Relaxed point defects in BaGd2O4 (Pnma)

Each is one defect in a periodic cell, named by the atoms that it adds and removes. Nearby atoms may have rearranged, and its site needn't be the most stable one. Unless it was free, the lattice is the bulk crystal's, which may come from another functional.

One O vacancy (Ba12Gd24O47), relaxed in r2SCAN:
83
Lattice="10.499 0 0 0 10.5422 0 10.499 10.5422 12.2599" pbc="T T T"
O 1.237 2.64 0.231
O 1.234 6.15 0.227
O 1.237 9.66 0.231
O 4.514 2.64 0.927
O 4.518 6.15 0.912
O 4.514 9.659 0.927
Gd 9.694 2.631 1.368
Gd 6.061 4.396 1.353
Gd 9.684 6.15 1.35
Gd 6.061 7.904 1.353
Gd 9.694 9.668 1.368
Gd 6.049 11.421 1.377
Ba 2.6 4.399 1.802
Ba 2.6 7.9 1.802
Ba 2.591 11.421 1.817
O 7.461 2.634 2.023
O 7.463 6.15 2.014
O 7.461 9.665 2.023
O 10.306 4.397 2.668
O 10.306 7.902 2.668
O 10.343 11.421 2.669
O 5.084 4.412 3.456
O 5.084 7.887 3.456
O 5.059 11.421 3.476
O 12.707 6.15 4.106
O 12.717 9.632 4.074
O 12.717 13.21 4.074
Ba 7.854 4.393 4.312
Ba 7.854 7.906 4.312
Ba 7.866 11.421 4.324
Gd 4.434 9.622 4.721
Gd 4.434 13.219 4.721
Gd 11.298 4.393 4.758
Gd 4.432 6.15 4.78
Gd 11.298 7.906 4.758
Gd 11.354 11.421 4.8
O 9.75 6.15 5.207
O 9.768 9.667 5.216
O 9.768 13.174 5.216
O 6.488 6.15 5.898
O 6.458 9.687 5.904
O 6.458 13.155 5.904
O 14.498 7.901 6.343
O 14.498 14.94 6.343
O 11.239 7.903 7.05
O 11.239 14.938 7.05
O 11.232 11.421 7.077
Gd 16.546 7.913 7.474
Gd 9.705 9.66 7.494
Gd 16.609 11.421 7.518
Gd 9.705 13.182 7.494
Gd 16.546 14.929 7.474
Gd 9.693 16.692 7.487
Ba 13.141 16.692 7.947
Ba 13.121 9.636 7.991
Ba 13.121 13.206 7.991
O 8.279 7.909 8.128
O 8.292 11.421 8.146
O 8.279 14.933 8.128
O 15.932 9.669 8.794
O 15.932 13.172 8.794
O 15.918 16.692 8.781
O 10.667 9.664 9.607
O 10.667 13.177 9.607
O 10.675 16.692 9.595
O 13.537 11.421 10.272
O 13.544 14.935 10.275
O 13.544 18.449 10.275
Ba 18.399 16.692 10.429
Ba 18.409 9.66 10.453
Ba 18.409 13.181 10.453
Gd 14.958 9.666 10.902
Gd 11.306 11.421 10.918
Gd 14.958 13.175 10.902
Gd 11.306 14.936 10.912
Gd 14.955 16.692 10.891
Gd 11.306 18.448 10.912
O 16.5 11.421 11.349
O 16.503 14.934 11.333
O 16.503 18.45 11.333
O 19.755 11.421 12.044
O 19.752 14.935 12.034
O 19.752 18.449 12.034
